Relaxed structures: Fm-3m Ag(111) on C2/m TaAs2(10-1)

12 cells of Ag(111) on 3 of TaAs2(10-1), with [01-1] along [101]; the film is strained by +2.2% and +0.4% in the plane and −0.8% along its normal. The learned potential PET-MAD placed the film on the substrate, for up to three pairs of terminations. DFT then relaxed up to 6 Å on each side of the interface, with the rest of the substrate held and the rest of the film rigid, and the same atoms of each slab alone.

The interface (Ag60As48Ta24), relaxed in r2SCAN+rVV10:
132
Lattice="0 8.6994 0 -10.2184 0 0 0 0 38.4" pbc="T T F"
As -6.813 8.261 6.755
As -3.407 8.261 6.755
As -0.001 8.261 6.755
As -6.816 3.187 7.226
As -3.41 3.187 7.226
As -0.004 3.187 7.226
Ta -8.522 1.33 7.928
Ta -5.116 1.33 7.928
Ta -1.71 1.33 7.928
Ta -8.519 7.108 8.471
Ta -5.113 7.108 8.471
Ta -1.706 7.108 8.471
As -10.217 5.057 8.794
As -6.811 5.057 8.794
As -3.405 5.057 8.794
As -6.817 0.095 9.659
As -3.41 0.095 9.659
As -0.004 0.095 9.659
As -8.517 2.545 10.286
As -5.111 2.545 10.286
As -1.704 2.545 10.286
As -8.518 6.249 10.954
As -5.112 6.249 10.954
As -1.706 6.249 10.954
Ta -6.815 4.282 11.445
Ta -3.409 4.282 11.445
Ta -0.002 4.282 11.445
Ta -6.812 1.329 12.031
Ta -3.406 1.329 12.031
Ta 0 1.329 12.031
As -8.515 8.058 12.564
As -5.109 8.058 12.564
As -1.703 8.058 12.564
As -8.515 3.064 13.209
As -5.109 3.064 13.209
As -1.703 3.064 13.209
As -6.812 5.495 13.92
As -3.406 5.495 13.92
As 0 5.495 13.92
As -6.812 0.502 14.565
As -3.406 0.502 14.565
As 0 0.502 14.565
Ta -8.515 7.231 15.098
Ta -5.109 7.231 15.098
Ta -1.703 7.231 15.098
Ta -8.517 4.285 15.685
Ta -5.109 4.282 15.672
Ta -1.702 4.285 15.685
As -6.815 2.324 16.148
As -3.403 2.324 16.148
As 0 2.323 16.161
As -6.811 6.036 16.845
As -3.408 6.035 16.845
As -0.001 6.023 16.85
As -8.523 8.436 17.498
As -1.695 8.436 17.498
As -5.109 8.479 17.488
As -8.536 3.52 18.327
As -5.109 3.513 18.276
As -1.681 3.52 18.328
Ta -6.837 1.513 18.622
Ta -3.381 1.514 18.623
Ta 0.001 1.478 18.623
Ta -6.795 7.292 19.249
Ta -3.422 7.294 19.248
Ta 0 7.236 19.28
As -5.109 5.383 19.843
As -8.457 5.365 20.001
As -1.764 5.365 20.002
As -8.535 0.333 20.313
As -1.681 0.331 20.314
As -5.109 0.49 20.286
Ag -5.118 2.473 22.215
Ag -0.013 2.469 22.242
Ag -7.714 3.929 22.243
Ag -2.558 3.931 22.238
Ag -0.016 5.386 22.166
Ag -7.651 6.862 22.326
Ag -2.592 6.86 22.322
Ag -5.136 5.28 22.384
Ag -10.215 8.22 22.408
Ag -7.592 1.129 22.515
Ag -2.627 1.125 22.511
Ag -5.116 8.098 22.541
Ag -6.04 3.87 24.635
Ag -0.892 3.922 24.602
Ag -8.588 5.378 24.631
Ag -0.883 6.787 24.648
Ag -5.951 1.011 24.732
Ag -0.847 1.028 24.697
Ag -8.582 2.514 24.686
Ag -3.464 2.538 24.684
Ag -3.439 5.385 24.668
Ag -6.024 6.747 24.725
Ag -8.53 8.255 24.701
Ag -3.395 8.258 24.733
Ag -9.418 1.016 27.011
Ag -4.309 1.016 27.011
Ag -6.863 2.466 27.011
Ag -1.754 2.466 27.011
Ag -9.418 3.915 27.011
Ag -4.309 3.915 27.011
Ag -6.863 5.365 27.011
Ag -1.754 5.365 27.011
Ag -9.418 6.815 27.011
Ag -4.309 6.815 27.011
Ag -6.863 8.265 27.011
Ag -1.754 8.265 27.011
Ag -7.72 1.012 29.337
Ag -2.611 1.012 29.337
Ag -5.166 2.462 29.337
Ag -0.056 2.462 29.337
Ag -7.72 3.912 29.337
Ag -2.611 3.912 29.337
Ag -5.166 5.362 29.337
Ag -0.056 5.362 29.337
Ag -7.72 6.812 29.337
Ag -2.611 6.812 29.337
Ag -5.166 8.262 29.337
Ag -0.056 8.262 29.337
Ag -6.024 1.015 31.671
Ag -0.915 1.015 31.671
Ag -8.578 2.465 31.671
Ag -3.469 2.465 31.671
Ag -6.024 3.915 31.671
Ag -0.915 3.915 31.671
Ag -8.578 5.365 31.671
Ag -3.469 5.365 31.671
Ag -6.024 6.815 31.671
Ag -0.915 6.815 31.671
Ag -8.578 8.265 31.671
Ag -3.469 8.265 31.671

The strained slab of Fm-3m Ag(111) alone (Ag60), relaxed in r2SCAN+rVV10:
60
Lattice="0 8.6994 0 -10.2184 0 0 0 0 22.4" pbc="T T F"
Ag -7.684 1.019 6.542
Ag -2.576 1.019 6.542
Ag -5.13 2.467 6.542
Ag -0.021 2.469 6.542
Ag -7.685 3.919 6.542
Ag -2.576 3.919 6.542
Ag -5.131 5.367 6.542
Ag -0.021 5.368 6.542
Ag -7.685 6.819 6.542
Ag -2.575 6.819 6.542
Ag -5.13 8.267 6.542
Ag -0.021 8.269 6.542
Ag -5.992 1.016 8.862
Ag -0.883 1.018 8.862
Ag -8.547 2.467 8.862
Ag -3.438 2.468 8.862
Ag -5.993 3.917 8.862
Ag -0.884 3.918 8.862
Ag -8.547 5.368 8.862
Ag -3.439 5.368 8.862
Ag -5.992 6.816 8.862
Ag -0.883 6.818 8.862
Ag -8.546 8.268 8.862
Ag -3.438 8.268 8.862
Ag -9.427 1.017 11.197
Ag -4.318 1.017 11.197
Ag -6.872 2.467 11.197
Ag -1.763 2.467 11.197
Ag -9.427 3.917 11.197
Ag -4.318 3.917 11.197
Ag -6.872 5.367 11.197
Ag -1.763 5.367 11.197
Ag -9.427 6.817 11.197
Ag -4.318 6.817 11.197
Ag -6.872 8.267 11.197
Ag -1.763 8.267 11.197
Ag -7.729 1.014 13.523
Ag -2.62 1.014 13.523
Ag -5.175 2.464 13.523
Ag -0.066 2.464 13.523
Ag -7.729 3.914 13.523
Ag -2.62 3.914 13.523
Ag -5.175 5.364 13.523
Ag -0.066 5.364 13.523
Ag -7.729 6.814 13.523
Ag -2.62 6.814 13.523
Ag -5.175 8.264 13.523
Ag -0.066 8.264 13.523
Ag -6.033 1.017 15.857
Ag -0.924 1.017 15.857
Ag -8.588 2.467 15.857
Ag -3.478 2.467 15.857
Ag -6.033 3.917 15.857
Ag -0.924 3.917 15.857
Ag -8.588 5.367 15.857
Ag -3.478 5.367 15.857
Ag -6.033 6.817 15.857
Ag -0.924 6.817 15.857
Ag -8.588 8.267 15.857
Ag -3.478 8.267 15.857
